Relaxed structures from a DFT study of the etch step (*O)3Si(CH3) + HCl(g) → (*O)2SiCl(CH3) + *OH (HCl breaking the Si-O back bond) on α-cristobalite SiO2(101) with 4.9 single silanols per nm²

They can include metastable forms, forms that only their symmetry keeps from distorting, and reference structures, such as a clean host or a free molecule. Many lattices were held, and may come from another functional. Learned potentials proposed many of the starting structures, and made any amorphous part.

A slab (1 C, 1 Cl, 19 H, 63 O and 32 Si atoms), relaxed in r2SCAN+rVV10 with the first 40 atoms held:
116
Lattice="12.8567 0 0 -2.0524 12.6918 0 0 0 22.5" pbc="T T F"
H 7.08 2.814 6
H 3.353 5.987 6
H -0.375 9.16 6
H 8.755 12.333 6
H 1.73 0.184 6.474
H 10.859 3.357 6.474
H 7.132 6.53 6.474
H 3.405 9.703 6.474
O 5.86 1.102 7.332
O 2.133 4.275 7.332
O 11.262 7.448 7.332
O 7.535 10.621 7.332
Si 6.589 2.542 7.355
Si 2.862 5.715 7.355
Si -0.866 8.888 7.355
Si 8.264 12.061 7.355
Si 2.254 0.295 7.843
O 9.267 0.518 7.774
Si 11.383 3.467 7.843
O 5.539 3.691 7.774
Si 7.656 6.64 7.843
O 1.812 6.864 7.774
Si 3.929 9.813 7.843
O 10.941 10.037 7.774
O 0 2.816 7.898
O 9.129 5.989 7.898
O 5.402 9.162 7.898
O 1.675 12.335 7.898
Si 5.232 0.017 8.345
O 2.383 1.84 8.29
Si 1.505 3.19 8.345
O 11.512 5.013 8.29
Si 10.634 6.363 8.345
O 7.785 8.186 8.29
Si 6.907 9.536 8.345
O 4.058 11.358 8.29
O 7.806 2.577 8.414
O 4.078 5.75 8.414
O 0.351 8.923 8.414
O 9.481 12.096 8.414
Si 9.109 1.72 8.85
Si 1.65 8.069 8.848
Si 10.777 11.24 8.845
O 10.409 2.678 8.864
Si 5.377 4.89 8.852
O 6.679 5.846 8.867
O 2.956 9.018 8.869
O -0.77 12.187 8.868
O 5.27 0.612 9.846
O 1.554 3.846 9.816
O 10.653 7.001 9.828
O 6.912 10.159 9.835
O 8.947 1.129 10.341
O 5.166 4.293 10.338
O 10.542 10.664 10.334
O 1.435 7.527 10.358
O 0.176 2.086 11.176
O 9.216 5.334 11.249
Si 4.678 0.346 11.32
Si 0.906 3.529 11.253
Si 10.011 6.742 11.286
O 5.542 8.48 11.31
Si 6.309 9.913 11.313
O 1.884 11.589 11.33
O -0.158 4.684 11.618
O 3.612 1.515 11.656
O 9.015 7.951 11.663
O 5.291 11.106 11.696
Si 11.1 10.836 11.839
Si 9.468 1.351 11.859
Si 5.69 4.462 11.862
Si 1.935 7.617 11.887
O -0.287 10.166 11.942
O 7.164 3.836 12.034
O 10.943 0.729 12.082
O 3.424 7.026 12.05
O 9.588 2.922 12.215
Si 12.491 1.08 12.333
Si 8.69 4.259 12.349
O 5.797 6.023 12.26
O -1.584 12.388 12.254
O 5.836 0.402 12.442
O 2.074 3.551 12.371
O 11.2 6.717 12.386
Si 4.968 7.402 12.368
O 2.021 9.154 12.448
O 7.503 9.937 12.398
Si 1.208 10.569 12.377
O 8.441 0.587 12.832
Si 3.383 2.683 12.757
O 4.661 3.668 12.829
Si -0.372 5.814 12.76
O 0.927 6.783 12.83
Si 8.822 9.092 12.805
O 10.107 10.073 12.85
Si 5.128 12.254 12.85
O -0.143 1.798 13.783
O 8.772 4.887 13.84
O 5.185 8.068 13.834
O 1.293 11.313 13.828
H 0.765 1.778 14.122
O 3.012 2.009 14.196
O -0.692 5.111 14.187
H 9.641 5.097 14.201
H -0.467 4.177 14.275
O 8.672 8.469 14.288
H 2.289 8.782 14.325
H 3.443 1.171 14.399
H 7.857 7.992 14.474
C 4.972 11.53 14.526
H 4.594 7.841 14.56
H 0.96 10.849 14.602
H 4.028 10.991 14.639
H 5.786 10.824 14.707
H 5.019 12.308 15.292
Cl 2.4 8.485 15.584

A slab (1 C, 1 Cl, 19 H, 63 O and 32 Si atoms), relaxed in r2SCAN+rVV10 with the first 40 atoms held:
116
Lattice="12.8567 0 0 -2.0524 12.6918 0 0 0 22.5" pbc="T T F"
H 7.08 2.814 6
H 3.353 5.987 6
H -0.375 9.16 6
H 8.755 12.333 6
H 1.73 0.184 6.474
H 10.859 3.357 6.474
H 7.132 6.53 6.474
H 3.405 9.703 6.474
O 5.86 1.102 7.332
O 2.133 4.275 7.332
O 11.262 7.448 7.332
O 7.535 10.621 7.332
Si 6.589 2.542 7.355
Si 2.862 5.715 7.355
Si -0.866 8.888 7.355
Si 8.264 12.061 7.355
Si 2.254 0.295 7.843
O 9.267 0.518 7.774
Si 11.383 3.467 7.843
O 5.539 3.691 7.774
Si 7.656 6.64 7.843
O 1.812 6.864 7.774
Si 3.929 9.813 7.843
O 10.941 10.037 7.774
O 0 2.816 7.898
O 9.129 5.989 7.898
O 5.402 9.162 7.898
O 1.675 12.335 7.898
Si 5.232 0.017 8.345
O 2.383 1.84 8.29
Si 1.505 3.19 8.345
O 11.512 5.013 8.29
Si 10.634 6.363 8.345
O 7.785 8.186 8.29
Si 6.907 9.536 8.345
O 4.058 11.358 8.29
O 7.806 2.577 8.414
O 4.078 5.75 8.414
O 0.351 8.923 8.414
O 9.481 12.096 8.414
Si 10.78 11.241 8.849
Si 9.105 1.717 8.854
O 10.406 2.675 8.864
Si 5.376 4.892 8.853
O 6.681 5.842 8.867
Si 1.647 8.066 8.856
O 2.956 9.024 8.877
O -0.768 12.191 8.865
O 5.297 0.636 9.838
O 1.534 3.837 9.819
O 10.631 7.001 9.829
O 6.935 10.139 9.834
O 8.912 1.127 10.344
O 5.149 4.31 10.344
O 10.585 10.681 10.348
O 1.427 7.523 10.361
O 0.034 2.171 11.19
Si 0.841 3.575 11.247
O 5.621 8.301 11.225
H 4.189 10.621 11.199
Si 4.629 0.402 11.282
O 9.133 5.417 11.29
Si 9.97 6.806 11.29
Si 6.254 9.804 11.259
O 1.967 11.587 11.296
O 3.459 1.497 11.52
O -0.164 4.786 11.584
O 8.996 8.046 11.63
O 5.05 10.851 11.568
Si 9.396 1.387 11.866
Si 5.63 4.411 11.886
Si 1.931 7.662 11.895
Si 11.082 10.916 11.87
O 7.121 3.81 12.047
O 3.412 7.047 12.032
O 10.851 0.742 12.133
O -0.285 10.313 12.054
O 9.554 2.97 12.159
O -1.646 12.482 12.248
Si 8.641 4.291 12.349
Si 12.393 1.147 12.352
O 2.002 3.542 12.377
O 5.712 5.933 12.404
O 11.158 6.777 12.388
Si 4.963 7.355 12.374
O 2.053 9.215 12.362
O 7.39 9.967 12.392
Si 1.253 10.619 12.399
O 5.701 0.614 12.464
Si 3.284 2.609 12.696
O 4.602 3.543 12.791
Si -0.398 5.889 12.751
O 0.895 6.864 12.842
Si 8.757 9.172 12.784
O 10.03 10.17 12.836
O 8.341 0.678 12.861
Si 6.891 0.594 13.558
O -0.243 1.867 13.801
O 5.197 8.02 13.839
O 8.712 4.849 13.867
O 1.363 11.361 13.851
H 4.977 8.95 13.967
H 3.129 0.896 14.134
O 2.949 1.847 14.099
H 0.657 1.813 14.156
H -0.485 4.221 14.243
H 9.571 5.117 14.215
O -0.727 5.152 14.158
O 8.621 8.522 14.256
H 2.22 11.28 14.294
H 6.828 2.879 14.457
H 7.792 8.077 14.462
Cl 4.671 11.473 14.593
C 6.664 1.874 14.851
H 5.655 1.831 15.267
H 7.377 1.706 15.663

A slab (1 C, 1 Cl, 19 H, 63 O and 32 Si atoms), relaxed in r2SCAN+rVV10 with the first 40 atoms held:
116
Lattice="12.8567 0 0 -2.0524 12.6918 0 0 0 22.5" pbc="T T F"
H 7.08 2.814 6
H 3.353 5.987 6
H -0.375 9.16 6
H 8.755 12.333 6
H 1.73 0.184 6.474
H 10.859 3.357 6.474
H 7.132 6.53 6.474
H 3.405 9.703 6.474
O 5.86 1.102 7.332
O 2.133 4.275 7.332
O 11.262 7.448 7.332
O 7.535 10.621 7.332
Si 6.589 2.542 7.355
Si 2.862 5.715 7.355
Si -0.866 8.888 7.355
Si 8.264 12.061 7.355
Si 2.254 0.295 7.843
O 9.267 0.518 7.774
Si 11.383 3.467 7.843
O 5.539 3.691 7.774
Si 7.656 6.64 7.843
O 1.812 6.864 7.774
Si 3.929 9.813 7.843
O 10.941 10.037 7.774
O 0 2.816 7.898
O 9.129 5.989 7.898
O 5.402 9.162 7.898
O 1.675 12.335 7.898
Si 5.232 0.017 8.345
O 2.383 1.84 8.29
Si 1.505 3.19 8.345
O 11.512 5.013 8.29
Si 10.634 6.363 8.345
O 7.785 8.186 8.29
Si 6.907 9.536 8.345
O 4.058 11.358 8.29
O 7.806 2.577 8.414
O 4.078 5.75 8.414
O 0.351 8.923 8.414
O 9.481 12.096 8.414
Si 10.775 11.238 8.847
Si 9.11 1.721 8.851
O 10.41 2.679 8.862
Si 5.379 4.892 8.853
O 6.679 5.849 8.864
Si 1.65 8.064 8.851
O 2.951 9.023 8.868
O -0.77 12.185 8.869
O 1.535 3.864 9.803
O 10.684 7.026 9.812
O 6.921 10.171 9.828
O 5.221 0.599 9.861
O 5.201 4.298 10.346
O 1.448 7.472 10.341
O 10.529 10.665 10.337
O 8.956 1.155 10.353
O 0.198 2.123 11.223
Si 0.895 3.585 11.248
O 9.212 5.362 11.19
Si 10.007 6.77 11.246
O 5.448 8.569 11.293
Si 6.268 9.966 11.288
Si 4.644 0.428 11.362
O 1.771 11.72 11.463
O -0.18 4.74 11.594
O 8.99 7.974 11.583
O 5.303 11.208 11.632
O 3.643 1.653 11.7
Si 9.472 1.4 11.872
Si 5.712 4.547 11.866
Si 1.943 7.644 11.873
Si 11.054 10.836 11.855
O -0.34 10.155 11.984
O 10.945 0.783 12.111
O 7.18 3.922 12.108
O 3.42 7.039 12.081
O 9.597 2.973 12.224
O 5.843 6.123 12.18
O 2.077 3.681 12.34
Si 8.722 4.323 12.34
O 2.041 9.209 12.277
O -1.622 12.387 12.266
Si 12.5 1.107 12.367
O 11.164 6.766 12.378
Si 4.953 7.459 12.371
O 7.452 9.955 12.395
Si 1.168 10.556 12.388
O 5.826 0.445 12.462
Si -0.391 5.874 12.735
O 8.429 0.658 12.844
Si 3.381 2.835 12.784
O 0.898 6.85 12.824
Si 8.756 9.073 12.751
O 10.035 10.066 12.849
Si 5.131 12.305 12.833
O 4.671 3.807 12.86
O -0.114 1.8 13.822
O 8.941 5.033 13.795
O 5.088 8.032 13.881
O 1.206 11.096 13.947
H 0.804 1.817 14.137
H 9.842 4.979 14.146
O 2.923 2.256 14.227
O -0.756 5.164 14.155
H 8.696 7.404 14.243
H 5.981 8.163 14.223
O 8.43 8.329 14.16
H -0.383 4.29 14.323
H 4.228 10.758 14.516
C 5.038 11.492 14.471
H 0.745 10.525 14.572
H 5.975 10.96 14.658
H 3.523 1.768 14.812
H 1.943 12.164 15.118
H 4.895 12.219 15.272
Cl 4.294 0.209 16.164

A slab (1 C, 1 Cl, 19 H, 63 O and 32 Si atoms), relaxed in r2SCAN+rVV10 with the first 40 atoms held:
116
Lattice="12.8567 0 0 -2.0524 12.6918 0 0 0 22.5" pbc="T T F"
H 7.08 2.814 6
H 3.353 5.987 6
H -0.375 9.16 6
H 8.755 12.333 6
H 1.73 0.184 6.474
H 10.859 3.357 6.474
H 7.132 6.53 6.474
H 3.405 9.703 6.474
O 5.86 1.102 7.332
O 2.133 4.275 7.332
O 11.262 7.448 7.332
O 7.535 10.621 7.332
Si 6.589 2.542 7.355
Si 2.862 5.715 7.355
Si -0.866 8.888 7.355
Si 8.264 12.061 7.355
Si 2.254 0.295 7.843
O 9.267 0.518 7.774
Si 11.383 3.467 7.843
O 5.539 3.691 7.774
Si 7.656 6.64 7.843
O 1.812 6.864 7.774
Si 3.929 9.813 7.843
O 10.941 10.037 7.774
O 0 2.816 7.898
O 9.129 5.989 7.898
O 5.402 9.162 7.898
O 1.675 12.335 7.898
Si 5.232 0.017 8.345
O 2.383 1.84 8.29
Si 1.505 3.19 8.345
O 11.512 5.013 8.29
Si 10.634 6.363 8.345
O 7.785 8.186 8.29
Si 6.907 9.536 8.345
O 4.058 11.358 8.29
O 7.806 2.577 8.414
O 4.078 5.75 8.414
O 0.351 8.923 8.414
O 9.481 12.096 8.414
Si 5.379 4.893 8.846
Si 10.776 11.238 8.85
Si 9.109 1.721 8.852
O 10.409 2.678 8.863
O 6.68 5.848 8.867
Si 1.649 8.065 8.853
O 2.954 9.02 8.867
O -0.772 12.188 8.868
O 5.245 0.623 9.844
O 1.542 3.842 9.818
O 10.678 7.019 9.816
O 6.913 10.171 9.829
O 5.193 4.297 10.34
O 1.447 7.487 10.349
O 10.539 10.662 10.34
O 8.942 1.156 10.353
O 0.167 2.122 11.234
O 9.211 5.35 11.199
Si 4.63 0.406 11.321
Si 0.895 3.568 11.263
Si 10.003 6.762 11.251
O 5.459 8.558 11.3
Si 6.265 9.965 11.292
O 1.762 11.697 11.348
O 3.622 1.634 11.642
O -0.159 4.742 11.609
O 8.983 7.962 11.591
O 5.286 11.192 11.646
Si 9.447 1.385 11.877
Si 5.709 4.544 11.852
Si 1.935 7.665 11.884
Si 11.065 10.83 11.86
O -0.325 10.171 11.998
O 10.918 0.763 12.109
O 7.172 3.922 12.117
O 3.41 7.048 12.089
O 9.58 2.957 12.238
O 5.816 6.11 12.2
O 2.041 9.223 12.304
O -1.636 12.387 12.268
O 5.796 0.442 12.436
Si 12.471 1.093 12.368
O 2.069 3.628 12.378
Si 8.72 4.314 12.351
O 11.162 6.757 12.381
Si 4.942 7.462 12.38
O 7.454 9.958 12.393
Si 1.188 10.593 12.38
Si -0.387 5.877 12.744
O 8.399 0.644 12.843
Si 3.385 2.777 12.761
O 4.685 3.759 12.849
O 0.894 6.862 12.833
Si 8.755 9.072 12.751
O 10.04 10.055 12.844
Si 5.091 12.301 12.836
O -0.156 1.784 13.83
O 8.927 5.024 13.806
O 5.08 8.034 13.89
O 1.316 11.265 13.857
H 0.741 1.718 14.187
O 3.036 2.148 14.218
H 9.821 4.96 14.174
O -0.749 5.164 14.164
H 5.973 8.193 14.22
O 8.416 8.338 14.163
H -0.383 4.286 14.323
H 8.702 7.421 14.263
H 5.797 3.118 14.374
H 4.234 10.667 14.438
C 4.939 11.502 14.477
H 1.205 10.689 14.617
H 3.708 1.622 14.665
H 5.911 11.107 14.787
H 4.601 12.214 15.232
Cl 6.25 2.494 15.41

A slab (1 C, 1 Cl, 19 H, 63 O and 32 Si atoms), relaxed in r2SCAN+rVV10 with the first 40 atoms held:
116
Lattice="12.8567 0 0 -2.0524 12.6918 0 0 0 22.5" pbc="T T F"
H 7.08 2.814 6
H 3.353 5.987 6
H -0.375 9.16 6
H 8.755 12.333 6
H 1.73 0.184 6.474
H 10.859 3.357 6.474
H 7.132 6.53 6.474
H 3.405 9.703 6.474
O 5.86 1.102 7.332
O 2.133 4.275 7.332
O 11.262 7.448 7.332
O 7.535 10.621 7.332
Si 6.589 2.542 7.355
Si 2.862 5.715 7.355
Si -0.866 8.888 7.355
Si 8.264 12.061 7.355
Si 2.254 0.295 7.843
O 9.267 0.518 7.774
Si 11.383 3.467 7.843
O 5.539 3.691 7.774
Si 7.656 6.64 7.843
O 1.812 6.864 7.774
Si 3.929 9.813 7.843
O 10.941 10.037 7.774
O 0 2.816 7.898
O 9.129 5.989 7.898
O 5.402 9.162 7.898
O 1.675 12.335 7.898
Si 5.232 0.017 8.345
O 2.383 1.84 8.29
Si 1.505 3.19 8.345
O 11.512 5.013 8.29
Si 10.634 6.363 8.345
O 7.785 8.186 8.29
Si 6.907 9.536 8.345
O 4.058 11.358 8.29
O 7.806 2.577 8.414
O 4.078 5.75 8.414
O 0.351 8.923 8.414
O 9.481 12.096 8.414
Si 9.109 1.722 8.848
O 10.409 2.68 8.863
Si 5.379 4.891 8.852
O 6.679 5.851 8.865
Si 1.649 8.064 8.852
O 2.954 9.019 8.868
Si 10.777 11.238 8.852
O -0.772 12.189 8.867
O 5.257 0.626 9.84
O 1.541 3.84 9.819
O 10.67 7.021 9.815
O 6.897 10.169 9.832
O 8.943 1.148 10.345
O 5.196 4.306 10.348
O 1.448 7.477 10.345
O 10.545 10.67 10.347
O 0.132 2.139 11.228
O 9.167 5.378 11.196
Si 9.979 6.777 11.246
Si 4.61 0.413 11.301
Si 0.876 3.578 11.26
O 5.445 8.564 11.32
Si 6.251 9.976 11.297
O 1.731 11.71 11.32
O 3.601 1.643 11.6
O -0.171 4.763 11.588
O 8.972 7.991 11.577
O 5.268 11.199 11.658
Si 9.435 1.405 11.867
Si 5.679 4.528 11.879
Si 1.91 7.674 11.885
Si 11.058 10.851 11.872
O -0.332 10.202 12.032
O 10.897 0.776 12.131
O 7.151 3.924 12.137
O 3.384 7.057 12.123
O 9.571 2.981 12.203
O 5.792 6.105 12.222
Si 8.697 4.329 12.346
O 2.038 9.238 12.266
O -1.654 12.41 12.274
O 5.759 0.444 12.435
Si 12.451 1.116 12.373
O 2.036 3.625 12.39
O 11.131 6.762 12.382
Si 4.922 7.452 12.372
O 7.436 9.976 12.399
Si 1.192 10.61 12.379
Si 3.359 2.762 12.746
Si -0.411 5.886 12.734
Si 8.742 9.091 12.745
O 8.366 0.685 12.828
O 4.627 3.764 12.843
O 0.861 6.881 12.828
O 10.024 10.075 12.848
Si 5.071 12.329 12.827
O -0.168 1.814 13.829
O 8.934 5.02 13.805
O 5.07 8.037 13.899
O 1.372 11.261 13.86
H 9.843 4.974 14.139
O -0.779 5.154 14.143
O 8.381 8.346 14.148
H 0.742 1.779 14.161
O 3.003 2.04 14.164
H 5.969 8.186 14.228
H -0.412 4.274 14.295
H 8.719 7.45 14.276
H 3.436 1.199 14.353
H 4.13 10.861 14.549
C 4.943 11.588 14.496
H 1.608 10.635 14.56
H 5.876 11.082 14.759
H 3.696 8.431 14.92
H 4.757 12.36 15.247
Cl 2.633 8.684 15.651

A slab (1 C, 1 Cl, 19 H, 63 O and 32 Si atoms), relaxed in r2SCAN+rVV10 with the first 40 atoms held:
116
Lattice="12.8567 0 0 -2.0524 12.6918 0 0 0 22.5" pbc="T T F"
H 7.08 2.814 6
H 3.353 5.987 6
H -0.375 9.16 6
H 8.755 12.333 6
H 1.73 0.184 6.474
H 10.859 3.357 6.474
H 7.132 6.53 6.474
H 3.405 9.703 6.474
O 5.86 1.102 7.332
O 2.133 4.275 7.332
O 11.262 7.448 7.332
O 7.535 10.621 7.332
Si 6.589 2.542 7.355
Si 2.862 5.715 7.355
Si -0.866 8.888 7.355
Si 8.264 12.061 7.355
Si 2.254 0.295 7.843
O 9.267 0.518 7.774
Si 11.383 3.467 7.843
O 5.539 3.691 7.774
Si 7.656 6.64 7.843
O 1.812 6.864 7.774
Si 3.929 9.813 7.843
O 10.941 10.037 7.774
O 0 2.816 7.898
O 9.129 5.989 7.898
O 5.402 9.162 7.898
O 1.675 12.335 7.898
Si 5.232 0.017 8.345
O 2.383 1.84 8.29
Si 1.505 3.19 8.345
O 11.512 5.013 8.29
Si 10.634 6.363 8.345
O 7.785 8.186 8.29
Si 6.907 9.536 8.345
O 4.058 11.358 8.29
O 7.806 2.577 8.414
O 4.078 5.75 8.414
O 0.351 8.923 8.414
O 9.481 12.096 8.414
Si 9.104 1.718 8.85
O 10.406 2.672 8.867
Si 5.378 4.892 8.85
O 6.679 5.847 8.864
Si 1.651 8.067 8.858
O 2.954 9.021 8.863
Si 10.78 11.239 8.852
O -0.772 12.192 8.864
O 5.301 0.637 9.841
O 1.515 3.854 9.813
O 10.636 7.031 9.815
O 6.965 10.139 9.829
O 8.891 1.111 10.344
O 5.184 4.29 10.336
O 1.451 7.522 10.367
O 10.579 10.687 10.356
H 5.376 11.99 10.813
O -0.025 2.262 11.22
Si 0.803 3.655 11.241
O 9.029 5.528 11.24
Si 9.915 6.885 11.247
Si 4.573 0.496 11.274
Si 6.202 10.001 11.25
O 5.132 11.215 11.335
O 1.769 11.758 11.317
O 5.417 8.592 11.362
O 3.487 1.693 11.456
O -0.191 4.891 11.54
O 8.966 8.152 11.554
Si 9.357 1.48 11.863
Si 5.613 4.543 11.877
Si 1.89 7.747 11.915
Si 11.032 10.963 11.888
O 9.522 3.077 12.035
O -0.352 10.364 12.146
O 10.798 0.841 12.189
O 7.089 3.946 12.174
O 5.715 6.113 12.205
O 3.348 7.123 12.183
O -1.715 12.542 12.214
Si 8.634 4.395 12.331
O 1.995 9.313 12.298
Si 12.355 1.218 12.372
O 1.953 3.649 12.382
O 11.066 6.837 12.386
Si 4.899 7.491 12.441
O 7.354 10.096 12.387
Si 1.198 10.709 12.417
O 5.642 0.71 12.463
Si 3.273 2.755 12.67
Si -0.459 5.977 12.716
Si 8.682 9.241 12.729
O 4.548 3.747 12.807
O 0.803 6.98 12.842
O 8.267 0.856 12.866
O 9.961 10.229 12.852
Si 6.822 0.666 13.572
O -0.236 1.902 13.828
O 8.914 4.952 13.832
O 1.37 11.395 13.89
O 5.097 8.028 13.952
H 3.197 1.017 14.105
H 0.679 1.856 14.145
O 2.946 1.95 14.053
H 9.842 4.964 14.112
O -0.827 5.205 14.105
O 8.33 8.491 14.129
H 5.994 8.252 14.232
H -0.432 4.337 14.256
H 2.229 11.253 14.313
H 8.812 7.691 14.359
H 6.647 2.925 14.503
Cl 4.698 11.498 14.471
C 6.558 1.91 14.892
H 5.565 1.803 15.338
H 7.301 1.775 15.681

A slab (1 C, 1 Cl, 19 H, 63 O and 32 Si atoms), relaxed in r2SCAN+rVV10 with the first 40 atoms held:
116
Lattice="12.8567 0 0 -2.0524 12.6918 0 0 0 22.5" pbc="T T F"
H 7.08 2.814 6
H 3.353 5.987 6
H -0.375 9.16 6
H 8.755 12.333 6
H 1.73 0.184 6.474
H 10.859 3.357 6.474
H 7.132 6.53 6.474
H 3.405 9.703 6.474
O 5.86 1.102 7.332
O 2.133 4.275 7.332
O 11.262 7.448 7.332
O 7.535 10.621 7.332
Si 6.589 2.542 7.355
Si 2.862 5.715 7.355
Si -0.866 8.888 7.355
Si 8.264 12.061 7.355
Si 2.254 0.295 7.843
O 9.267 0.518 7.774
Si 11.383 3.467 7.843
O 5.539 3.691 7.774
Si 7.656 6.64 7.843
O 1.812 6.864 7.774
Si 3.929 9.813 7.843
O 10.941 10.037 7.774
O 0 2.816 7.898
O 9.129 5.989 7.898
O 5.402 9.162 7.898
O 1.675 12.335 7.898
Si 5.232 0.017 8.345
O 2.383 1.84 8.29
Si 1.505 3.19 8.345
O 11.512 5.013 8.29
Si 10.634 6.363 8.345
O 7.785 8.186 8.29
Si 6.907 9.536 8.345
O 4.058 11.358 8.29
O 7.806 2.577 8.414
O 4.078 5.75 8.414
O 0.351 8.923 8.414
O 9.481 12.096 8.414
Si 9.104 1.717 8.85
O 10.406 2.67 8.867
Si 5.376 4.893 8.85
O 6.679 5.846 8.866
Si 1.65 8.068 8.857
O 2.955 9.02 8.863
Si 10.78 11.24 8.851
O -0.77 12.192 8.863
O 5.311 0.631 9.843
O 1.528 3.851 9.813
O 10.622 7.016 9.822
O 6.977 10.138 9.83
O 8.89 1.104 10.341
O 5.163 4.304 10.339
O 1.441 7.533 10.367
O 10.581 10.69 10.353
H 5.365 11.938 10.831
O -0.007 2.239 11.201
Si 0.818 3.634 11.24
Si 4.589 0.461 11.276
O 9.057 5.508 11.291
Si 9.934 6.872 11.276
O 5.432 8.556 11.334
Si 6.234 9.963 11.253
O 1.811 11.71 11.304
O 5.151 11.166 11.371
O 3.493 1.642 11.474
O -0.175 4.864 11.549
O 8.984 8.136 11.59
Si 9.375 1.455 11.856
Si 5.616 4.508 11.88
Si 1.9 7.725 11.911
Si 11.051 10.956 11.881
O 9.531 3.047 12.051
O 7.091 3.892 12.12
O 3.368 7.097 12.132
O -0.332 10.342 12.111
O 10.819 0.808 12.157
O -1.679 12.533 12.216
Si 8.626 4.358 12.347
O 5.721 6.069 12.267
O 2.017 9.284 12.338
Si 12.371 1.199 12.355
O 1.968 3.612 12.38
O 11.109 6.822 12.385
Si 4.917 7.458 12.412
O 7.362 10.032 12.407
Si 1.212 10.682 12.408
O 5.666 0.665 12.463
Si 3.28 2.712 12.68
Si -0.434 5.947 12.732
O 4.561 3.698 12.809
O 0.838 6.944 12.847
Si 8.725 9.226 12.776
O 8.296 0.804 12.863
O 9.983 10.241 12.851
Si 6.85 0.645 13.561
O -0.248 1.901 13.809
O 8.79 4.857 13.877
O 5.229 7.985 13.92
O 1.356 11.399 13.872
H 3.163 0.967 14.095
O 2.963 1.914 14.067
O -0.773 5.178 14.123
H 5.022 8.903 14.126
H 0.657 1.851 14.152
H -0.488 4.26 14.212
H 9.672 5.106 14.184
O 8.586 8.53 14.227
H 2.202 11.268 14.32
H 7.753 8.086 14.419
H 6.705 2.899 14.499
Cl 4.701 11.477 14.514
C 6.594 1.884 14.884
H 5.594 1.792 15.318
H 7.328 1.736 15.68

A slab (1 C, 1 Cl, 19 H, 63 O and 32 Si atoms), relaxed in r2SCAN+rVV10 with the first 40 atoms held:
116
Lattice="12.8567 0 0 -2.0524 12.6918 0 0 0 22.5" pbc="T T F"
H 7.08 2.814 6
H 3.353 5.987 6
H -0.375 9.16 6
H 8.755 12.333 6
H 1.73 0.184 6.474
H 10.859 3.357 6.474
H 7.132 6.53 6.474
H 3.405 9.703 6.474
O 5.86 1.102 7.332
O 2.133 4.275 7.332
O 11.262 7.448 7.332
O 7.535 10.621 7.332
Si 6.589 2.542 7.355
Si 2.862 5.715 7.355
Si -0.866 8.888 7.355
Si 8.264 12.061 7.355
Si 2.254 0.295 7.843
O 9.267 0.518 7.774
Si 11.383 3.467 7.843
O 5.539 3.691 7.774
Si 7.656 6.64 7.843
O 1.812 6.864 7.774
Si 3.929 9.813 7.843
O 10.941 10.037 7.774
O 0 2.816 7.898
O 9.129 5.989 7.898
O 5.402 9.162 7.898
O 1.675 12.335 7.898
Si 5.232 0.017 8.345
O 2.383 1.84 8.29
Si 1.505 3.19 8.345
O 11.512 5.013 8.29
Si 10.634 6.363 8.345
O 7.785 8.186 8.29
Si 6.907 9.536 8.345
O 4.058 11.358 8.29
O 7.806 2.577 8.414
O 4.078 5.75 8.414
O 0.351 8.923 8.414
O 9.481 12.096 8.414
Si 9.104 1.717 8.853
O 10.406 2.675 8.863
Si 5.378 4.892 8.852
O 6.682 5.843 8.865
Si 1.651 8.068 8.856
O 2.957 9.016 8.867
Si 10.779 11.24 8.85
O -0.77 12.19 8.867
O 5.281 0.647 9.833
O 1.529 3.833 9.822
O 10.661 7.015 9.82
O 6.919 10.161 9.827
O 5.175 4.305 10.347
O 8.918 1.137 10.351
O 1.438 7.529 10.366
O 10.565 10.681 10.351
O 0.032 2.18 11.219
O 9.108 5.441 11.228
Si 4.605 0.427 11.272
Si 0.838 3.585 11.252
Si 9.969 6.814 11.258
O 5.659 8.314 11.256
Si 6.242 9.835 11.253
O 1.874 11.651 11.321
O 3.457 1.555 11.495
O 5.038 10.894 11.472
O -0.171 4.801 11.575
O 8.998 8.054 11.589
Si 9.395 1.427 11.867
Si 5.639 4.435 11.892
Si 1.929 7.694 11.902
Si 11.054 10.907 11.877
O 9.585 3.014 12.126
O 7.137 3.849 12.101
O 3.411 7.085 12.073
O -0.32 10.298 12.065
O 10.835 0.766 12.17
Si 8.668 4.329 12.322
H 4.566 10.777 12.306
O -1.677 12.473 12.259
Si 12.386 1.15 12.375
O 1.997 3.579 12.387
O 5.72 5.96 12.388
O 11.129 6.777 12.39
Si 4.965 7.386 12.395
O 2.026 9.245 12.365
O 7.397 10.001 12.381
Si 1.214 10.639 12.406
O 5.681 0.659 12.454
Si 3.285 2.643 12.688
Si -0.406 5.907 12.736
Si 8.727 9.159 12.747
O 4.604 3.577 12.798
O 0.878 6.887 12.838
O 10.008 10.149 12.85
O 8.313 0.793 12.881
Si 6.856 0.691 13.561
O -0.228 1.856 13.828
O 8.868 4.941 13.82
O 5.075 8.11 13.841
O 1.311 11.359 13.873
H 3.139 0.916 14.113
O 2.95 1.865 14.085
O -0.765 5.162 14.14
H 0.681 1.805 14.16
H 9.779 4.926 14.15
H 5.963 8.286 14.179
O 8.385 8.432 14.161
H -0.42 4.269 14.267
H 8.789 7.577 14.344
H 2.127 11.2 14.366
H 6.782 2.962 14.493
Cl 4.675 11.533 14.528
C 6.606 1.953 14.868
H 5.589 1.908 15.264
H 7.304 1.764 15.689
